Orthorhombic ZnAsI from first principles

This crystal was derived from ZnSbI (P21/m; itself a constructed crystal) by replacing Sb by As.

Method
We optimised the atoms and lattice with plane-wave r2SCAN+D3(BJ), keeping the symmetry. For comparison we relaxed it with the hybrid HSE06+D3(BJ) and rVV10.

Computing times, on virtual CPUs of a shared AMD EPYC server
Method | k-points | One run
r2SCAN+D3(BJ) | 7×8×7 | 80 s on 1 CPU
rVV10 | 7×8×7 | 54 s on 1 CPU
HSE06+D3(BJ) | 7×8×7 | 81 s on 8 CPUs
One run is the wall time to compute the 6-atom cell from scratch, at fixed geometry with those k-points, plus any analysis of its bands, orbitals and charges, which differs between methods.

Spin-orbit coupling is left out of the properties listed below, though the crystal holds I. The formation energy's elemental references include the I2 molecule. HSE06+D3(BJ): In tests on layered crystals, this functional made a layer's own lattice about 1% too small, and put the layers about 3% too close.

Properties
Band gap (eV): r2SCAN+D3(BJ) gives 0.12, HSE06+D3(BJ) gives 0.56, rVV10 gives 0.00
Formation energy (eV/atom): r2SCAN+D3(BJ) gives −0.532, HSE06+D3(BJ) gives −0.544, rVV10 gives −0.504
Volume per atom (Å³): r2SCAN+D3(BJ) gives 29.19, HSE06+D3(BJ) gives 28.25, rVV10 gives 30.26
Bulk modulus (GPa): rVV10 gives 27
Harmonic-mean electron mass (m_e): HSE06+D3(BJ) gives 0.211
Harmonic-mean hole mass (m_e): HSE06+D3(BJ) gives 0.32
Shear modulus (GPa): rVV10 gives 13

The r2SCAN+D3(BJ) gap is so narrow that the bands may be crossed or inverted.

Stability
At 0 K, r2SCAN+D3(BJ) finds no imaginary vibration at the zone centre.

Structure
The crystal is orthorhombic (Cmcm). Its primitive cell in POSCAR format:
ZnAsI
1.0
4.2654 0 -0.0031
0 3.906 0
-2.1252 0 10.5132
Zn As I
2 2 2
Direct
0.0935 0.75 0.187
0.9065 0.25 0.813
0.5372 0.75 0.0744
0.4628 0.25 0.9256
0.8238 0.75 0.6476
0.1762 0.25 0.3524

Zn has 2 As at 2.44 and 2 I at 2.61 Å.